Relaxed point defects in Cu3PSe4 (Pmn21)

Each is one defect in a periodic cell, named by the atoms that it adds and removes. Nearby atoms may have rearranged, and its site needn't be the most stable one. Unless it was free, the lattice is the bulk crystal's, which may come from another functional.

One interstitial Ge atom (Cu24GeP8Se32, charge +2), relaxed in r2SCAN:
65
Lattice="7.6747 6.6686 -6.3768 7.6747 -6.6686 -6.3768 -7.6747 6.6686 -6.3768" pbc="T T T"
P 7.676 5.516 -15.961
Cu 3.835 5.667 -15.921
Se 9.519 4.427 -15.201
Se 5.814 4.452 -15.195
Se 3.837 7.918 -15.096
Cu 1.934 11.168 -12.861
Cu 7.853 0.91 -12.849
P 3.833 1.052 -12.849
P 11.511 1.174 -12.78
Cu 1.999 4.445 -12.786
Cu 5.673 4.43 -12.783
Cu 9.592 4.525 -12.822
P 3.838 7.937 -12.848
Se 1.89 2.127 -12.108
Se 5.789 2.121 -12.098
Se 9.663 2.262 -12.037
Se 3.84 5.816 -11.999
Se 1.975 8.932 -12.046
Se 0.025 5.473 -11.877
Se 7.643 5.473 -11.876
Se 0.005 12.105 -11.851
Ge 3.846 3.451 -10.547
Cu 1.881 2.12 -9.66
Cu -1.891 2.191 -9.667
Cu 9.563 2.194 -9.667
Cu 1.908 8.855 -9.675
P 7.671 -1.151 -9.583
Cu 3.836 -1.096 -9.607
Cu 5.794 2.124 -9.648
P -0.059 5.543 -9.621
P 7.731 5.546 -9.621
Cu -1.9 8.869 -9.638
Cu 3.825 5.673 -9.51
Se -1.88 4.447 -8.854
Se 9.553 4.449 -8.855
Se 5.828 -2.241 -8.827
Se 9.53 -2.22 -8.818
Se -0.025 0.958 -8.801
Se 7.7 0.96 -8.797
Se 1.762 4.435 -8.754
Se 5.907 4.443 -8.756
Se 0.009 7.637 -8.835
Se -3.841 7.859 -8.713
Se 3.838 7.892 -8.679
Se 3.836 1.099 -8.644
Cu 7.498 -5.762 -6.472
Cu -1.941 4.502 -6.482
Cu 5.749 -2.149 -6.447
Cu -0.009 1.017 -6.408
Cu 7.681 1.021 -6.403
Cu 1.97 4.497 -6.375
Cu 5.693 4.497 -6.376
P 3.837 1.15 -6.345
Se 5.69 -4.41 -5.661
Se -1.972 2.264 -5.669
Se 3.835 -0.956 -5.621
Se 1.968 2.231 -5.649
Se 5.706 2.232 -5.643
Se -3.841 5.671 -5.63
Se 3.833 5.751 -5.58
Se -0.012 5.441 -5.474
Cu -1.909 2.186 -3.299
Cu 1.895 2.2 -3.27
Cu 3.839 -1.025 -3.238
Se -0.011 0.97 -2.458

One interstitial Ge atom (Cu24GeP8Se32), loosely relaxed in r2SCAN:
65
Lattice="7.6747 6.6686 -6.3768 7.6747 -6.6686 -6.3768 -7.6747 6.6686 -6.3768" pbc="T T T"
P 7.653 5.503 -15.936
Cu 3.824 5.631 -15.911
Se 9.505 4.417 -15.175
Se 5.802 4.423 -15.145
Se 3.837 7.882 -15.079
Cu 7.913 0.664 -12.896
P 3.494 1.199 -12.769
P 11.521 1.181 -12.784
Cu 1.969 4.407 -12.797
Cu 9.58 4.495 -12.8
P 3.82 7.88 -12.814
Cu 1.947 11.179 -12.835
Cu 5.781 4.502 -12.724
Cu -0.026 7.68 -12.694
Se 1.514 2.124 -12.11
Se 9.646 2.196 -12.044
Se 3.831 5.739 -12.003
Se 1.96 8.911 -12.014
Se 0.008 5.455 -11.875
Se 7.724 5.676 -11.877
Se 6.646 2.402 -11.826
Se -0.041 12.003 -11.831
Ge 4.337 2.919 -11.333
Cu 1.94 2.181 -9.762
Cu 9.579 2.185 -9.663
P 7.668 -1.202 -9.561
Cu 3.798 -1.033 -9.576
Cu 5.89 2.004 -9.592
Cu -1.863 2.138 -9.631
P -0.02 5.49 -9.617
P 7.653 5.532 -9.615
Cu 3.855 5.553 -9.581
Cu -1.921 8.836 -9.591
Cu 1.909 8.839 -9.626
Se -1.884 4.428 -8.871
Se 9.522 -2.285 -8.824
Se 5.787 -2.245 -8.811
Se 0.036 0.946 -8.794
Se 1.828 4.41 -8.843
Se 5.851 4.423 -8.771
Se 9.486 4.427 -8.832
Se -0.008 7.584 -8.831
Se 7.773 0.877 -8.708
Se 3.848 1.177 -8.668
Se 3.833 7.809 -8.689
Se -3.894 7.852 -8.651
Cu 7.379 -5.887 -6.485
Cu -2.053 4.598 -6.524
Cu 1.98 4.554 -6.478
Cu 5.722 -2.163 -6.442
P 3.826 1.12 -6.369
Cu -0.04 1.188 -6.41
Cu 5.637 4.498 -6.411
Se -2.044 2.333 -5.655
Se 2.005 2.289 -5.664
Se 5.681 -4.452 -5.644
Se 3.819 -0.986 -5.585
Se 5.664 2.224 -5.603
Se -3.901 5.774 -5.589
Se 3.817 5.761 -5.561
Se -0.037 5.276 -5.458
Cu 1.864 2.129 -3.293
Cu -1.947 2.186 -3.283
Cu 3.785 -1.014 -3.183
Se -0.053 0.946 -2.451

One interstitial Ge atom (Cu24GeP8Se32, charge -2), loosely relaxed in r2SCAN:
65
Lattice="7.6747 6.6686 -6.3768 7.6747 -6.6686 -6.3768 -7.6747 6.6686 -6.3768" pbc="T T T"
Cu 4.208 6.02 -16.096
P 7.674 5.455 -15.944
Se 5.763 4.456 -15.24
Se 9.585 4.456 -15.239
Se 3.832 8.047 -14.994
Cu 2.076 4.493 -13.056
Cu 5.665 4.473 -12.86
Cu 9.684 4.478 -12.86
P 3.852 1.102 -12.795
P 11.497 1.101 -12.796
Cu 1.83 11.061 -12.849
Cu -0.002 1.195 -12.707
Cu 0 7.457 -12.711
P 3.844 7.805 -12.731
Cu 7.675 0.995 -12.581
Se 5.675 2.214 -11.995
Se 9.674 2.217 -12.003
Se 2.078 2.27 -11.957
Se 1.936 8.826 -11.975
Se -0.001 5.2 -11.923
Se 7.674 5.327 -11.946
Se 3.821 5.701 -11.928
Se 0.001 12.228 -11.872
Cu 3.465 -0.65 -9.723
P 7.674 5.483 -9.651
Cu 5.889 2.058 -9.639
Cu 9.453 2.062 -9.649
Cu -1.829 2.175 -9.587
Cu 1.819 2.183 -9.587
Cu -1.881 8.819 -9.585
Cu 1.884 8.822 -9.586
Cu -3.838 5.535 -9.513
Cu 3.838 5.534 -9.516
P -0.002 5.618 -9.507
P 7.673 -1.371 -9.444
Se 5.245 -2.039 -9.028
Se 10.105 -2.042 -9.026
Se 5.839 4.328 -8.86
Se 9.51 4.327 -8.857
Se 7.674 0.801 -8.727
Se -0.002 0.897 -8.741
Se -1.821 4.445 -8.726
Se 1.821 4.447 -8.723
Se -3.827 7.78 -8.677
Se 3.826 7.777 -8.678
Se 3.832 1.377 -8.616
Se 0.003 7.699 -8.601
Ge 7.676 -3.096 -7.768
Cu 5.596 -2.172 -6.68
Cu 5.845 4.395 -6.475
P 3.831 1.137 -6.354
Cu -0.002 0.934 -6.338
Cu -1.94 4.44 -6.332
Cu 1.937 4.443 -6.33
Se -3.914 5.688 -5.655
Se 3.915 5.688 -5.651
Se 5.595 -4.397 -5.579
Se -1.964 2.179 -5.555
Se 1.966 2.178 -5.558
Se 5.741 2.159 -5.598
Se 3.853 -0.967 -5.549
Se -0.002 5.418 -5.389
Cu -1.969 2.349 -3.13
Cu 1.967 2.35 -3.133
Se -0.002 1.152 -2.391

One interstitial Ge atom (Cu24GeP8Se32, charge -1, atomic moments summing to 0.7 μB), loosely relaxed in r2SCAN:
65
Lattice="7.6747 6.6686 -6.3768 7.6747 -6.6686 -6.3768 -7.6747 6.6686 -6.3768" pbc="T T T"
P 7.65 5.516 -15.933
Cu 3.814 5.678 -15.908
Se 5.792 4.444 -15.15
Se 9.522 4.45 -15.176
Se 3.846 7.919 -15.078
Cu 8.01 0.601 -12.899
Cu 1.958 11.193 -12.852
P 3.482 1.22 -12.759
P 11.519 1.182 -12.781
Cu 1.918 4.387 -12.772
Cu 9.593 4.499 -12.8
P 3.816 7.857 -12.796
Cu 5.804 4.425 -12.746
Cu -0.015 7.718 -12.682
Se 1.449 2.105 -12.147
Se 9.631 2.191 -12.056
Se 6.599 2.303 -11.952
Se 3.847 5.632 -12.024
Se 1.949 8.942 -12.017
Se -0.019 5.475 -11.886
Se 7.713 5.638 -11.879
Se -0.039 11.983 -11.827
Ge 4.284 2.899 -11.268
Cu 1.946 2.149 -9.819
Cu 5.996 2.087 -9.66
Cu 9.558 2.141 -9.681
P 7.672 -1.194 -9.553
Cu 3.771 -0.907 -9.565
Cu -1.846 2.131 -9.64
P -0.013 5.506 -9.619
Cu 3.839 5.529 -9.61
P 7.662 5.548 -9.617
Cu -1.904 8.85 -9.558
Cu 1.948 8.871 -9.644
Cu -3.883 5.63 -9.478
Se -1.855 4.419 -8.853
Se 9.531 -2.261 -8.805
Se 5.768 -2.207 -8.817
Se 0.056 0.959 -8.785
Se 1.806 4.389 -8.845
Se 5.865 4.431 -8.775
Se 9.483 4.404 -8.839
Se 0.026 7.593 -8.825
Se 7.764 0.881 -8.692
Se 3.905 1.317 -8.732
Se 3.833 7.783 -8.698
Se -3.881 7.858 -8.65
Cu 7.335 -5.934 -6.492
Cu 1.973 4.544 -6.48
Cu -2.082 4.591 -6.505
Cu 5.698 -2.151 -6.445
P 3.817 1.088 -6.363
Cu -0.019 1.162 -6.385
Cu 5.635 4.481 -6.408
Se 5.682 -4.448 -5.65
Se -2.022 2.325 -5.659
Se 5.652 2.21 -5.576
Se 1.999 2.274 -5.631
Se -3.913 5.785 -5.581
Se 3.81 5.753 -5.567
Se 3.81 -0.998 -5.511
Se -0.051 5.247 -5.446
Cu -1.975 2.218 -3.284
Cu 1.884 2.165 -3.26
Se -0.063 0.96 -2.452
